Relaxed crystal structures

Nb2Be3B (P-6m2), relaxed in r2SCAN:
{"group": "P-6m2", "cell": {"a": 3.376, "c": 6.529}, "sites": [["Nb", "2g", 0, 0, 0.2558], ["Be", "1d", "1/3", "2/3", 0.5], ["B", "1f", "2/3", "1/3", 0.5], ["Be", "1c", "1/3", "2/3", 0], ["Be", "1e", "2/3", "1/3", 0]]}

ScNbB2 (Amm2), relaxed in r2SCAN:
{"group": "Amm2", "cell": {"a": 3.151, "b": 3.414, "c": 9.116}, "sites": [["Nb", "2a", 0, 0, 0.146], ["Sc", "2b", 0.5, 0, 0.861], ["B", "2a", 0, 0, 0.4644], ["B", "2b", 0.5, 0, 0.5703]]}

NbBeB (Immm), relaxed in r2SCAN:
{"group": "Immm", "cell": {"a": 3.261, "b": 5.668, "c": 6.549}, "sites": [["Nb", "4j", 0.5, 0, 0.2475], ["B", "4g", 0, 0.158, 0], ["Be", "4h", 0, 0.1732, 0.5]]}
